Relaxed structures: amorphous Si57H36C7 at 1.835 g/cm³

A learned potential made each cell by melting and quenching, and DFT then relaxed it at 0 K.

A cell of the glass, at a fixed density (C9H48Si76), relaxed in r2SCAN+rVV10:
133
Lattice="12.7509 0 0 0 12.7509 0 0 0 12.7509" pbc="T T T"
H 1.777 4.567 0.045
C 4.269 10.03 0.242
Si 10.67 12.647 0.429
H 4.807 4.568 0.489
Si 0.707 10.2 0.533
H 4.462 11.086 0.472
H 5.142 9.477 0.63
Si 11.039 10.315 0.718
H 2.639 0.005 0.87
H 4.674 1.612 0.933
H 2.908 2.78 0.913
Si 9.544 4.296 0.907
H 7.609 8.52 0.908
C 5.71 1.306 1.105
H 0.436 7.817 1.23
Si 11.683 5.225 1.34
Si 3.194 7.116 1.384
Si 2.81 9.427 1.376
H 7.162 11.283 1.498
H 5.691 0.319 1.566
H 1.318 2.463 1.595
Si 11.812 7.509 1.723
H 10.667 0.353 1.838
H 6.156 2.014 1.811
C 2.331 2.796 1.844
H 4.568 6.861 1.898
H 2.232 6.246 2.098
H 9.124 3.583 2.155
H 2.264 3.84 2.167
H 12.241 4.316 2.388
H 8.246 10.358 2.544
C 7.395 11.046 2.542
H 3.051 0.89 2.624
H 11.987 1.937 2.633
H 3.063 10.085 2.687
H 8.664 0.772 2.796
C 2.969 1.94 2.918
Si 10.957 9.427 2.875
H 6.537 10.517 2.973
H 3.974 2.296 3.149
H 0.625 11.509 3.156
H 0.526 0.892 3.251
C 12.328 1.366 3.504
H 4.859 8.541 3.526
Si 7.754 12.601 3.529
H 5.438 4.125 3.579
H 7.503 6.657 3.605
H 6.477 0.587 3.726
H 11.593 0.586 3.702
H 2.4 1.972 3.85
Si 12.63 10.554 4.033
H 7.607 3.47 4.34
H 3.549 5.469 4.338
H 3.325 12.009 4.324
H 0.577 3.699 4.351
Si 0.897 8.512 4.413
H 9.369 5.463 4.563
Si 8.552 6.701 4.674
Si 9.822 8.611 4.728
Si 6.219 3.739 4.786
Si 12.484 2.606 4.892
H 12.616 5.438 5.017
Si 4.569 8.422 4.979
H 4.319 1.214 5.079
H 9.248 3.306 5.056
H 2.868 3.365 5.319
Si 3.888 6.236 5.572
Si 3.038 11.592 5.724
Si 8.471 12.231 5.729
Si 2.601 9.296 5.801
Si 5.314 1.926 5.919
Si 10.438 2.964 5.87
Si 11.879 8.1 5.918
Si 11.937 11.573 6.077
Si 8.534 9.97 6.224
Si 10.395 0.596 6.414
Si 12.576 5.941 6.417
Si 6.342 9.02 6.383
Si 5.85 5.297 6.48
Si 7.386 6.982 6.685
Si 6.653 0.316 6.848
Si 2.463 3.435 6.752
Si 1.229 12.439 6.865
Si 0.723 1.982 6.966
Si 2.099 5.708 7.07
Si 4.691 11.886 7.338
Si 11.284 9.705 7.476
Si 11.111 4.523 7.616
Si 4.232 2.571 7.908
C 9.394 9.53 7.868
Si 2.941 8.738 8.082
Si 5.059 9.776 8.221
Si 5.538 4.345 8.535
Si 8.607 7.834 8.484
Si 10.877 0.752 8.691
H 1.877 9.582 8.696
Si 12.114 2.739 8.801
Si 7.222 0.939 8.991
Si 3.93 0.568 9.093
Si 10.007 6.045 9.109
Si 1.899 12.196 9.114
Si 2.62 6.617 9.175
Si 9.358 10.368 9.607
Si 7.118 3.197 9.727
Si 11.754 9.937 9.789
Si 12.471 12.313 9.907
Si 9.093 12.709 9.863
H 5.598 7.09 9.971
Si 4.746 5.86 10.125
Si 11.429 7.439 10.415
Si 5.708 10.272 10.405
Si 8.851 4.591 10.509
Si 7.708 8.936 10.489
Si 5.726 12.668 10.509
Si 0.881 6.833 10.803
H 5.076 2.671 10.918
Si 2.572 10.779 10.87
Si 12.349 2.922 11.169
H 3.94 8.777 11.235
Si 0.87 9.186 11.198
C 6.068 2.97 11.314
C 4.162 9.833 11.462
Si 10.053 3.007 11.748
Si 12.588 0.672 11.979
Si 8.935 0.928 11.978
Si 5.707 4.667 12.056
Si 6.55 1.354 12.198
Si 0.45 4.927 12.233
Si 7.885 5.548 12.447
Si 8.272 7.852 12.499
Si 10.581 8.182 12.54
Si 1.718 12.201 12.592
H 3.224 6.723 12.695

A cell of the glass, at a fixed density (C10H48Si76), relaxed in r2SCAN+rVV10:
134
Lattice="12.7732 0 0 0 12.7732 0 0 0 12.7732" pbc="T T T"
Si 5.355 1.627 0.034
C 8.898 11.04 0.095
Si 12.374 12.444 0.112
H 8.38 10.103 0.3
H 9.96 10.908 0.303
Si 3.144 2.233 0.445
Si 2.082 5.393 0.376
H 9.559 8.099 0.449
H 7.345 8.052 0.688
Si 2.472 8.882 0.663
H 8.505 11.828 0.739
Si 1.864 0.256 0.771
Si 7.39 4.864 1.136
H 10.877 7.187 1.166
Si 1.015 7.231 1.345
Si 5.966 8.103 1.252
C 9.987 7.778 1.4
H 9.883 3.805 1.512
Si 6.727 2.63 1.686
H 7.925 1.738 1.769
Si 12.022 2.612 1.926
H 9.266 7.103 1.871
H 11.118 9.579 1.886
Si 5.539 10.379 1.87
Si 2.795 3.882 2.018
Si 11.53 0.282 2.22
C 10.309 8.961 2.296
H 10.062 0.079 2.403
C 10.567 3.745 2.367
H 9.439 9.611 2.436
H 11 4.749 2.463
Si 3.303 10.038 2.507
Si 6.126 6.289 2.683
Si 2.213 12.072 2.88
H 10.619 8.631 3.289
H 9.062 2.59 3.391
Si 1.032 3.152 3.389
Si 4.453 4.82 3.406
H 11.471 6.583 3.421
Si 0.157 6.875 3.484
C 9.78 3.381 3.633
Si 5.912 3.039 3.855
H 9.185 4.255 3.932
Si 6.617 10.186 4.011
H 8.021 10.692 4.007
Si 0.108 12.302 4.027
Si 7.035 7.709 4.402
H 8.532 7.652 4.437
H 7.073 3.695 4.538
H 9.477 12.665 4.524
H 11.095 1.949 4.598
Si 1.016 5.095 4.708
Si 2.915 9.076 4.661
Si 3.163 0.33 4.767
C 10.624 2.916 4.808
H 10.665 10.196 4.906
Si 1.14 1.45 5.024
H 11.417 3.631 5.032
Si 0.664 8.552 4.978
Si 12.079 10.442 5.303
Si 3.251 5.236 5.362
Si 4.896 1.748 5.531
C 9.215 0.013 5.574
H 8.497 0.831 5.674
H 10.023 2.79 5.711
Si 3.267 11.028 5.913
H 8.775 11.86 5.946
Si 3.826 7.385 6.113
Si 5.613 11.025 6.066
H 10.108 0.248 6.156
H 11.25 5.241 6.478
Si 6.109 7.339 6.546
H 8.303 3.51 6.742
Si 3.586 3.29 6.764
Si 12.699 5.305 6.773
Si 5.847 0.359 7.198
Si 1.411 2.412 7.162
Si 0.503 7.638 7.192
Si 6.469 9.438 7.505
Si 12.503 9.911 7.583
H 9.676 6.089 7.722
H 7.909 9.705 7.821
Si 1.827 11.022 7.781
C 0.352 3.81 7.954
H 12.138 3.355 8.145
Si 8.215 4.135 8.093
Si 6.337 5.547 8.145
Si 2.657 7.585 8.15
H 10.885 1.088 8.228
H 8.842 12.325 8.374
Si 1.222 0.433 8.474
H 10.594 4.8 8.537
C 9.625 5.292 8.47
Si 4.525 4.145 8.74
Si 7.609 0.27 8.779
Si 11.773 0.405 9.221
Si 4.697 0.762 9.335
Si 2.927 9.616 9.305
Si 5.22 10.051 9.334
H 9.418 5.748 9.437
Si 11.397 10.882 9.446
Si 2.906 5.674 9.535
H 9.948 10.548 9.498
H 9.012 8.101 9.603
Si 7.894 2.406 9.674
Si 0.991 4.345 9.692
H 10.643 7.777 10.246
Si 2.586 0.761 10.295
Si 6.417 6.432 10.296
Si 6.113 11.97 10.318
C 9.602 7.976 10.514
Si 5.74 2.815 10.597
H 10.69 5.079 10.844
Si 5.984 8.632 10.936
H 9.221 7.139 11.107
H 9.542 8.888 11.106
Si 1.836 2.755 11.315
Si 12.093 4.912 11.298
Si 11.366 1.197 11.386
Si 1.927 9.934 11.422
H 7.197 9.228 11.543
Si 12.432 10.458 11.547
Si 9.148 1.947 11.596
Si 3.868 5.833 11.66
H 8.755 11.318 11.823
Si 6.079 4.861 11.925
Si 0.521 6.772 11.914
Si 3.068 11.893 11.934
H 8.237 0.959 12.238
H 11.764 9.304 12.218
Si 12.523 2.928 12.384
Si 4.353 7.936 12.428
H 9.162 3.163 12.459
Si 5.353 12.001 12.607

A cell of the glass, at a fixed density (C9H48Si76), relaxed in r2SCAN+rVV10:
133
Lattice="12.7509 0 0 0 12.7509 0 0 0 12.7509" pbc="T T T"
H 11.35 9.255 0.042
Si 2.352 1.01 0.102
Si 3.566 4.624 0.137
H 4.601 11.496 0.229
Si 9.245 4.931 0.439
H 7.724 9.207 0.352
H 7.255 7.514 0.48
C 10.586 9.863 0.53
Si 6.322 2.44 0.712
H 5.534 6.089 0.675
Si 8.214 1.054 0.817
H 2.107 9.895 0.834
C 2.93 9.181 0.906
H 11.055 10.713 1.03
H 2.53 8.185 1.123
H 10.048 9.255 1.263
Si 11.848 2.494 1.516
Si 9.569 2.919 1.647
H 3.606 9.484 1.703
Si 12.081 6.47 1.932
Si 2.587 4.677 2.242
H 4.958 7.73 2.346
H 6.161 9.045 2.301
H 7.874 10.934 2.269
Si 11.657 0.311 2.415
Si 0.263 4.395 2.385
Si 9.722 6.189 2.45
Si 2.495 0.804 2.54
H 12.543 9.565 2.671
Si 8.006 12.37 2.669
H 6.638 7.418 2.848
C 5.832 8.156 2.841
Si 5.78 2.583 3.012
Si 3.487 2.766 3.302
Si 0.087 8.263 3.334
H 4.105 10.753 3.487
Si 9.078 4.211 3.573
H 10.51 10.302 3.572
Si 4.067 12.211 3.775
Si 6.165 0.436 3.86
Si 0.563 0.677 3.95
H 5.577 8.426 3.866
H 3.112 9.215 3.85
Si 9.938 12.681 3.987
Si 2.879 6.059 4.149
H 8.445 8.863 4.228
Si 6.819 4.076 4.446
Si 9.225 7.608 4.378
Si 2.112 8.336 4.505
C 10.423 10.916 4.472
Si 0.926 4.743 4.578
H 11.39 10.912 4.99
Si 4.989 5.543 5.073
H 9.67 10.48 5.131
Si 11.454 7.86 5.186
Si 0.748 2.598 5.348
Si 3.026 2.333 5.573
Si 10.121 4.476 5.606
H 5.164 10.076 5.845
H 7.263 11.356 5.82
Si 12.089 5.679 5.904
H 5.487 6.706 5.854
Si 1.065 12.103 5.88
Si 3.294 0.038 5.976
H 6.521 8.935 6.019
Si 6.928 0.051 6.079
Si 9.16 0.718 6.14
Si 8.856 6.334 6.327
Si 1.419 9.789 6.448
C 5.63 9.341 6.505
Si 4.247 3.973 6.621
H 4.925 8.537 6.716
Si 6.468 3.39 6.785
Si 9.979 2.694 7.045
Si 12.306 2.611 7.346
H 9.444 10.535 7.341
Si 12.142 8.674 7.416
H 5.919 9.822 7.442
Si 7.369 5.286 7.781
Si 0.369 0.503 7.878
H 0.225 7.52 7.858
Si 9.452 11.929 7.888
Si 12.634 4.852 8.107
Si 10.028 7.385 8.102
Si 6.053 0.015 8.349
Si 3.714 12.408 8.318
Si 2.708 10.233 8.48
Si 3.818 4.89 8.674
H 9.112 8.375 8.735
H 3.727 9.161 8.679
Si 9.083 3.968 8.781
Si 6.435 2.244 8.916
H 5.632 7.774 9.016
Si 11.421 12.239 9.001
Si 5.704 6.287 9.082
Si 10.755 5.489 9.346
Si 1.751 5.66 9.323
H 1.732 7.152 9.278
Si 11.943 10.012 9.413
Si 1.937 0.853 9.609
Si 7.843 11.876 9.639
H 7.664 10.437 10.002
Si 4.757 3.321 10.182
H 10.912 9.375 10.281
Si 8.239 2.578 10.444
Si 1.304 10.17 10.391
H 8.74 8.775 10.845
H 8.221 7.09 10.911
Si 11.353 0.442 11.133
Si 5.822 5.234 11.126
H 1.675 9.006 11.236
Si 1.335 2.603 11.299
Si 8.939 0.469 11.356
H 4.947 10.712 11.412
Si 1.07 12.315 11.415
H 12.62 7.497 11.547
C 8.52 7.948 11.524
Si 1.691 4.944 11.559
Si 10.964 4.871 11.603
H 5.409 12.412 11.684
Si 11.836 2.634 11.852
H 9.459 7.686 12.026
H 6.492 8.55 12.02
Si 7.445 4.031 12.13
C 5.31 11.431 12.153
Si 4.266 2.379 12.304
Si 12.651 6.267 12.4
H 4.356 6.889 12.358
C 7.439 8.325 12.521
H 9.878 10.226 12.532
H 6.284 11.107 12.527
C 4.855 5.941 12.58
H 3.472 9.157 12.712

A cell of the glass, at a fixed density (C9H48Si76), relaxed in r2SCAN+rVV10:
133
Lattice="12.7509 0 0 0 12.7509 0 0 0 12.7509" pbc="T T T"
Si 11.894 0.251 0.11
Si 3.76 11.981 0.198
Si 5.09 1.125 0.277
Si 2.447 8.557 0.449
H 1.77 7.274 0.85
Si 4.123 2.995 1.276
Si 7.145 0.997 1.421
Si 1.914 2.13 1.686
Si 8.917 10.693 1.734
Si 8.527 4.377 1.832
H 10.99 6.17 1.791
Si 11.238 7.643 1.95
H 8.095 7.764 1.904
Si 0.336 3.939 1.987
Si 10.741 3.264 2.086
Si 0.351 11.05 2.104
Si 10.907 12 2.062
H 4.858 7.932 2.277
Si 3.809 8.998 2.349
Si 4.725 11.184 2.271
Si 6.556 3.045 2.475
H 8.485 5.661 2.58
Si 9.178 8.545 2.57
Si 7.076 11.763 2.727
H 0.643 7.079 2.823
Si 1.509 0.227 2.976
H 2.071 5.399 2.996
C 12.638 7.765 3.219
Si 10.526 1.238 3.314
C 1.258 4.791 3.409
H 4.336 5.866 3.567
Si 0.882 9.3 3.702
C 2.776 8.85 3.905
H 0.627 5.419 4.035
H 8.97 8.469 4.04
Si 3.433 12.165 3.996
H 1.71 4.029 4.051
H 12.257 7.304 4.141
H 2.786 7.819 4.288
Si 12.606 1.03 4.383
H 4.025 4.308 4.372
H 6.688 7.319 4.416
H 6.327 9.061 4.392
C 4.355 5.337 4.522
H 9.64 4.621 4.601
Si 6.87 2.811 4.855
H 5.374 5.343 4.907
H 8.817 6.17 4.916
Si 8.804 1.327 5
C 6.386 8.172 5.026
Si 8.075 11.813 4.95
H 10.585 6.041 5.107
H 12.091 4.167 5.224
C 9.635 5.518 5.221
H 3.694 5.829 5.237
Si 3.151 10.193 5.231
H 7.355 4.144 5.316
Si 10.195 10.762 5.358
H 5.41 7.978 5.474
Si 12.492 2.86 5.796
H 7.122 8.341 5.814
Si 0.948 10.147 5.924
Si 3.94 0.363 6.072
Si 0.173 12.284 6.097
H 9.501 5.23 6.264
Si 10.494 1.852 6.601
Si 5.298 2.175 6.641
H 10.252 7.726 6.625
H 2.869 7.54 6.792
H 5.881 5.914 6.905
Si 4.68 11.033 6.905
Si 6.968 11.568 6.97
Si 10.836 12.309 6.966
Si 10.558 9.119 7.052
Si 1.887 0.589 7.185
Si 1.302 2.825 7.547
H 7.499 6.338 7.52
H 3.816 4.966 7.714
C 6.567 5.815 7.744
H 10.965 6.336 7.817
H 4.351 7.535 7.795
C 3.266 7.641 7.805
Si 6.937 0.999 7.937
Si 3.581 3.516 7.917
H 10.87 4.569 7.932
H 6.782 4.759 7.916
Si 0.045 9.205 7.867
H 12.438 5.391 8.084
H 0.485 7.803 8.112
H 8.736 3.653 8.183
H 3.003 8.624 8.199
C 11.372 5.46 8.324
H 2.826 6.872 8.44
H 6.785 8.764 8.428
H 6.114 6.242 8.64
Si 7.445 10.066 8.757
Si 10.688 1.394 8.885
Si 8.566 2.412 8.993
Si 9.69 9.674 9.123
Si 4.144 11.379 9.193
Si 2.02 12.219 9.208
Si 10.914 11.691 9.411
Si 0.039 2.352 9.528
H 8.169 6.475 9.717
Si 5.883 0.141 9.783
Si 0.324 10.707 9.84
Si 11.146 5.585 10.187
Si 3.506 2.988 10.271
H 3.873 7.504 10.417
Si 1.852 1.304 10.561
H 1.199 7.242 10.56
Si 6.804 10.995 10.83
Si 9.079 6.42 10.896
Si 5.484 2.029 10.976
Si 7.622 2.93 11.082
Si 11.951 3.677 11.231
Si 9.774 8.638 11.275
Si 4.597 10.447 11.284
Si 0.087 6.68 11.392
Si 10.054 12.243 11.549
Si 4.155 8.21 11.688
H 3.853 5.636 12.072
Si 3.152 4.328 12.222
Si 8.674 10.468 12.178
Si 7.943 4.93 12.337
Si 8.732 1.315 12.367
H 5.333 7.589 12.354
H 6.567 5.497 12.504
Si 11.757 8.397 12.532
Si 0.834 4.765 12.572
Si 0.652 10.043 12.558
Si 1.618 0.552 12.725
Si 10.82 2.316 12.745

A cell of the glass, at a fixed density (C10H48Si76), relaxed in r2SCAN+rVV10:
134
Lattice="12.7732 0 0 0 12.7732 0 0 0 12.7732" pbc="T T T"
Si 3.569 2.644 0.149
Si 10.566 0.042 0.184
H 0.556 8.843 0.171
Si 4.102 11.831 0.215
Si 6.384 12.405 0.23
H 10.206 6.204 0.284
Si 7.543 10.371 0.269
Si 3.242 6.841 0.405
H 0.42 11.184 0.398
H 11.834 3.25 0.559
Si 1.988 8.891 0.552
Si 2.403 0.687 0.75
Si 9.204 1.981 0.766
Si 6.036 8.811 1.068
Si 6.912 5.011 1.222
Si 9.506 10.921 1.444
Si 10.784 8.977 1.624
Si 5.23 3.423 1.673
Si 7.656 0.587 1.935
H 1.157 4.747 2.001
H 0.469 6.393 1.992
Si 4.54 10.368 2.021
Si 8.87 3.897 2.149
H 12.149 9.287 2.139
H 10.068 4.771 2.203
H 12.194 4.988 2.308
H 8.748 6.846 2.339
Si 6.132 6.945 2.434
C 0.415 5.407 2.46
H 0.061 2.441 2.616
H 11.286 1.563 2.685
Si 3.834 6.538 2.705
Si 2.496 9.635 2.837
Si 2.706 0.668 3.021
Si 6.373 2.035 3.049
Si 9.757 7.56 3.169
C 12.045 2.078 3.276
Si 8.213 11.462 3.391
H 0.622 5.507 3.527
H 10.819 6.571 3.474
Si 4.308 4.404 3.583
Si 5.841 11.241 3.73
H 11.59 2.924 3.794
Si 4.867 0.633 3.982
H 12.459 1.383 4.005
Si 1.775 11.578 4.071
H 0.292 11.719 4.15
Si 2.791 2.69 4.166
Si 7.906 3.31 4.225
Si 2.707 7.801 4.333
H 9.738 0.781 4.383
Si 6.523 7.116 4.749
H 10.994 5.102 4.801
Si 6.246 4.776 5.064
Si 8.623 8.075 5.171
H 12.14 7.505 5.25
Si 9.053 1.605 5.418
Si 8.686 10.449 5.591
H 12.244 4.391 5.827
C 11.254 4.874 5.839
Si 4.625 8.172 5.783
H 12.254 9.986 5.766
Si 4.97 10.49 5.762
Si 3.881 1.389 6.059
Si 1.67 2.648 6.1
Si 3.036 11.896 6.112
H 0.647 1.564 6.219
H 10.161 2.221 6.197
H 10.536 4.144 6.215
H 0.561 6.623 6.183
C 12.353 7.111 6.25
H 12.409 11.655 6.34
C 12.151 10.635 6.638
C 11.287 6.126 6.708
H 12.455 7.957 6.933
Si 9.578 6.888 6.983
Si 6.857 11.097 7.121
Si 7.975 0.451 7.183
Si 10.398 10.641 7.311
Si 6.301 4.391 7.368
H 0.098 10.316 7.397
H 11.796 2.506 7.735
H 11.522 5.804 7.731
Si 3.17 2.894 7.851
H 0.551 5.01 7.973
Si 4.283 7.6 8.118
Si 6.98 2.27 8.233
Si 8.315 5.304 8.258
Si 4.283 5.081 8.381
Si 9.615 8.692 8.447
Si 2.598 12.03 8.402
Si 9.871 12.627 8.52
Si 4.908 11.688 8.674
Si 10.943 1.919 8.799
H 1.318 7.227 8.782
Si 7.421 9.58 8.894
C 0.682 5.164 9.046
Si 8.973 3.172 9.23
H 1.637 4.709 9.314
H 12.422 7.056 9.337
Si 3.381 9.937 9.302
C 0.656 6.636 9.424
Si 2.146 1.5 9.471
H 12.681 4.592 9.57
H 12.478 9.249 9.57
Si 5.784 0.863 9.657
Si 5.983 7.878 9.75
H 12.417 11.032 9.673
H 11.739 1.857 10.052
Si 7.762 6.445 10.233
C 12.527 10.106 10.241
H 0.978 6.79 10.46
Si 4.702 4.417 10.601
Si 4.139 2.123 10.694
Si 9.497 8.052 10.713
H 0.715 10.115 10.752
Si 9.419 12.219 10.832
H 11.725 10.042 10.979
Si 8.416 10.11 10.951
Si 7.423 0.649 11.209
H 1.662 4.677 11.342
H 0.461 12.635 11.269
Si 8.23 2.82 11.494
Si 6.868 4.776 11.646
Si 3.429 9.96 11.695
H 0.007 3.044 11.831
H 11.151 3.763 11.766
Si 4.895 8.152 11.915
Si 2.923 4.774 12.104
H 12.23 7.097 12.161
C 12.067 3.682 12.357
H 12.496 4.672 12.499
Si 10.844 7.456 12.551
Si 0.247 12.606 12.742

A cell of the glass, at a fixed density (C9H48Si76), relaxed in r2SCAN+rVV10:
133
Lattice="12.7509 0 0 0 12.7509 0 0 0 12.7509" pbc="T T T"
Si 4.69 1.509 0.033
Si 5.988 10.45 0.025
H 9.177 5.71 0.053
C 9.301 6.795 0.066
H 5.361 5.921 0.32
H 8.372 7.267 0.396
Si 3.804 9.629 0.355
Si 0.695 1.925 0.483
Si 8.085 1.238 0.635
Si 10.295 1.857 0.692
Si 6.45 2.924 0.742
C 1.126 5.607 0.74
H 0.119 6.02 0.683
H 10.117 7.063 0.741
Si 11.886 0.082 0.82
H 1.83 6.402 0.986
Si 0.452 9.149 1.36
Si 2.025 10.881 1.369
H 1.16 4.831 1.509
Si 9.41 10.467 1.712
H 10.625 4.807 1.934
H 3.702 5.449 1.928
Si 4.586 0.346 2.082
Si 11.734 10.857 2.135
Si 6.156 11.396 2.25
Si 8.252 12.421 2.342
Si 10.513 3.412 2.45
Si 3.888 8.863 2.523
Si 1.507 2.043 2.655
Si 2.442 12.644 2.82
H 8.711 6.834 2.879
Si 6.586 3.373 3.049
Si 3.599 5.277 3.397
Si 1.676 8.604 3.391
H 10.217 7.525 3.506
Si 8.406 9.224 3.46
Si 12.327 2.751 3.713
C 9.131 7.487 3.652
Si 5.93 9.551 3.683
Si 5.148 1.706 3.89
Si 8.718 3.063 3.904
Si 3.201 3.057 3.973
Si 9.109 0.776 4.197
H 6.575 6.416 4.228
Si 5.728 5.184 4.268
Si 1.79 6.374 4.377
Si 11.957 11.199 4.419
Si 11.425 0.752 4.598
H 8.921 7.041 4.628
Si 0.356 4.519 5.067
Si 1.348 10.212 5.141
Si 9.737 10.533 5.102
Si 2.772 12.154 5.071
H 2.299 6.649 5.763
Si 4.865 0.481 5.947
H 12.028 5.117 5.888
Si 2.035 3.182 6.051
Si 8.399 3.813 6.097
H 11.01 7.526 6.076
Si 5.876 9.626 6.079
H 8.098 8.434 6.221
Si 8.596 0.049 6.311
Si 6.084 4.204 6.389
H 9.147 5.065 6.425
H 6.74 7.303 6.41
Si 1.685 0.88 6.455
C 7.105 8.305 6.653
Si 12.151 0.89 6.755
Si 6.541 11.76 6.784
C 10.897 7.459 7.16
Si 1.751 9.265 7.237
H 4.238 7.41 7.293
Si 9.671 10.867 7.329
H 5.97 5.306 7.387
H 9.839 7.405 7.416
Si 4.943 2.37 7.452
H 11.565 4.049 7.453
H 11.405 6.566 7.522
H 1.089 7.944 7.453
Si 4.073 8.884 7.492
Si 9.033 2.164 7.622
H 11.342 8.338 7.627
H 7.214 8.361 7.742
Si 11.287 2.675 7.934
Si 11.668 11.779 8.031
Si 2.954 3.421 8.19
H 4.006 5.671 8.515
Si 2.329 12.697 8.562
Si 0.905 10.84 8.723
H 2.251 5.723 8.763
H 8.165 5.801 8.778
Si 7.874 11.309 8.759
C 3.157 5.132 8.943
H 6.742 6.769 9.246
Si 6.04 2.201 9.539
C 7.392 5.941 9.536
H 6.79 5.036 9.612
H 9.022 8.489 9.594
Si 1.807 1.924 9.686
H 0.071 6.983 9.701
Si 8.31 2.687 9.755
Si 4.362 9.383 9.814
Si 8.789 0.439 9.913
Si 11.097 0.106 9.985
Si 12.214 2.159 9.986
H 3.307 5.051 10.023
Si 3.963 11.688 10.038
H 11.25 6.258 10.132
H 11.444 8.027 10.123
H 5.254 3.27 10.256
C 11.941 7.079 10.338
Si 8.16 9.484 10.3
H 7.851 6.151 10.501
Si 5.593 0.333 10.939
Si 0.777 10.423 11.04
H 5.245 5.607 11.327
H 2.144 7.395 11.343
Si 6.185 8.736 11.252
Si 2.531 8.828 11.264
H 12.241 7.058 11.386
Si 11.462 11.424 11.727
H 9.544 7.139 11.811
Si 7.685 12.376 11.812
Si 2.505 1.505 11.896
Si 2.405 11.888 11.882
Si 11.718 3.067 12.066
H 11.568 4.542 12.127
Si 9.245 10.576 12.092
H 3.907 6.419 12.185
C 4.682 5.657 12.259
H 4.217 4.689 12.462
H 1.399 5.17 12.527
H 6.927 4.021 12.607
